Crystal record: Sr2ZnBN3 (P4/mmm)

This crystal was modelled from Sr2CaBN3 (P4/mmm; itself a constructed crystal) by replacing Ca by Zn.

Method
Structure relaxed by r2SCAN in the program VASP. Relaxed separately: PBEsol (VASP), the machine-learned potential MACE-MPA-0 and BEEF-vdW (VASP).

Computing times, on virtual CPUs of a shared Intel Xeon server
Method | k-points | One run
r2SCAN (VASP) | 10×10×4 | 5.6 min on 2 CPUs
PBEsol (VASP) | 10×10×4 | 2.1 min on 1 CPU
BEEF-vdW (VASP) | 10×10×4 | 3.1 min on 1 CPU
HSE06 (VASP) | 10×10×4 | 12 min on 16 CPUs
sX-LDA (VASP) | 5×5×2 | 6.4 min on 8 CPUs
MACE-MPA-0 | n/a | under 1 s on 1 CPU
One run is the wall time to compute the 7-atom cell from scratch, at fixed geometry with those k-points, plus any analysis of its bands, orbitals and charges, which differs between methods. HSE06 (VASP) takes its exact exchange from every second k-point along each axis.

A machine-learned potential finds that this structure, once disturbed, distorts and gains at least 183 meV per atom. BEEF-vdW is a GGA with nonlocal correlation for dispersion forces, fitted with surface chemistry in mind. The density of states is a broadened average over interpolated bands, and can be 20% or more from the value at the Fermi level itself.

Structure
The crystal is tetragonal (P4/mmm). Its primitive cell in fractional coordinates:
a, b, c = 3.433, 3.433, 9.387 Å; α, β, γ = 90°, 90°, 90°
B 0.5 0.5 0.5
N 0 0 0
N 0.5 0.5 0.3574
N 0.5 0.5 0.6426
Zn 0.5 0.5 0
Sr 0 0 0.2738
Sr 0 0 0.7262

Properties
Property | r2SCAN | PBEsol | MACE-MPA-0 | BEEF-vdW
Formation energy (eV/atom) | −0.711 | −0.611 | −0.600 | −0.594
Volume per atom (Å³) | 15.80 | 15.47 | 15.80 | 16.48
Bulk modulus (GPa) | n/a | n/a | 86 | n/a
Density of states at E_F (states/eV per atom) | 0.07 | 0.09 | n/a | 0.11

It has no band gap in r2SCAN, and the states at the Fermi level are mainly N p. It has none in HSE06 either.

Stability
At 0 K, MACE-MPA-0 finds it unstable, with imaginary vibration at the zone centre (down to 295i cm⁻¹).